Relaxed crystal structures

SrLaI4 (C2/c), relaxed in r2SCAN+rVV10:
{"group": "C2/c", "cell": {"a": 10.236, "b": 14.862, "c": 7.437, "beta": 124.59}, "sites": [["Sr", "4e", 0, 0.1357, 0.25], ["La", "4e", 0, 0.5002, 0.25], ["I", "8f", 0.1234, 0.321, 0.5925], ["I", "8f", 0.1936, 0.0626, 0.7631]]}

SrLa2I6 (Fmmm), relaxed in r2SCAN+rVV10:
{"group": "Fmmm", "cell": {"a": 5.632, "b": 13.91, "c": 17.016}, "sites": [["Sr", "4a", 0, 0, 0], ["La", "8i", 0, 0, 0.3271], ["I", "8h", 0, 0.3643, 0], ["I", "16m", 0, 0.1367, 0.168]]}

SrLa2I6 (Fmmm), no spin, relaxed in r2SCAN+rVV10:
{"group": "Fmmm", "cell": {"a": 5.625, "b": 13.889, "c": 17.038}, "sites": [["Sr", "4a", 0, 0, 0], ["La", "8i", 0, 0, 0.3283], ["I", "8h", 0, 0.3635, 0], ["I", "16m", 0, 0.1353, 0.1691]]}

Sr2I3 (P63mc), relaxed in r2SCAN+rVV10:
{"group": "P6_3mc", "cell": {"a": 10.686, "c": 8.015}, "sites": [["Sr", "2b", "1/3", "2/3", 0.561], ["Sr", "6c", 0.1988, 0.8012, 0.1418], ["I", "6c", 0.134, 0.866, 0.5301], ["I", "6c", 0.5339, 0.4661, 0.3477]]}

SrI (Ibam), relaxed in r2SCAN+rVV10:
{"group": "Ibam", "cell": {"a": 7.676, "b": 13.011, "c": 6.622}, "sites": [["Sr", "8j", 0.195, 0.0987, 0], ["I", "8j", 0.1429, 0.3532, 0]]}

Sr3I4 (P63/mmc), relaxed in r2SCAN+rVV10:
{"group": "P6_3/mmc", "cell": {"a": 10.27, "c": 6.741}, "sites": [["Sr", "6h", 0.1407, 0.2814, 0.25], ["I", "6h", 0.7963, 0.5926, 0.25], ["I", "2c", "1/3", "2/3", 0.25]]}

SrLaI3 (Cmc21), relaxed in r2SCAN+rVV10:
{"group": "Cmc2_1", "cell": {"a": 10.305, "b": 18.037, "c": 8.099}, "sites": [["Sr", "4a", 0, 0.326, 0.561], ["Sr", "4a", 0, 0.1967, 0.1424], ["La", "8b", 0.1805, 0.3981, 0.1476], ["I", "4a", 0, 0.1304, 0.5349], ["I", "8b", 0.2959, 0.4359, 0.525], ["I", "4a", 0, 0.5349, 0.3347], ["I", "8b", 0.2908, 0.237, 0.346]]}

La3I5 (C2/m), relaxed in r2SCAN+rVV10:
{"group": "C2/m", "cell": {"a": 16.096, "b": 4.114, "c": 10.622, "beta": 121.13}, "sites": [["La", "2a", 0, 0, 0], ["La", "4i", 0.4052, 0, 0.6352], ["I", "4i", 0.6186, 0, 0.9095], ["I", "4i", 0.2243, 0, 0.2947], ["I", "2c", 0, 0, 0.5]]}
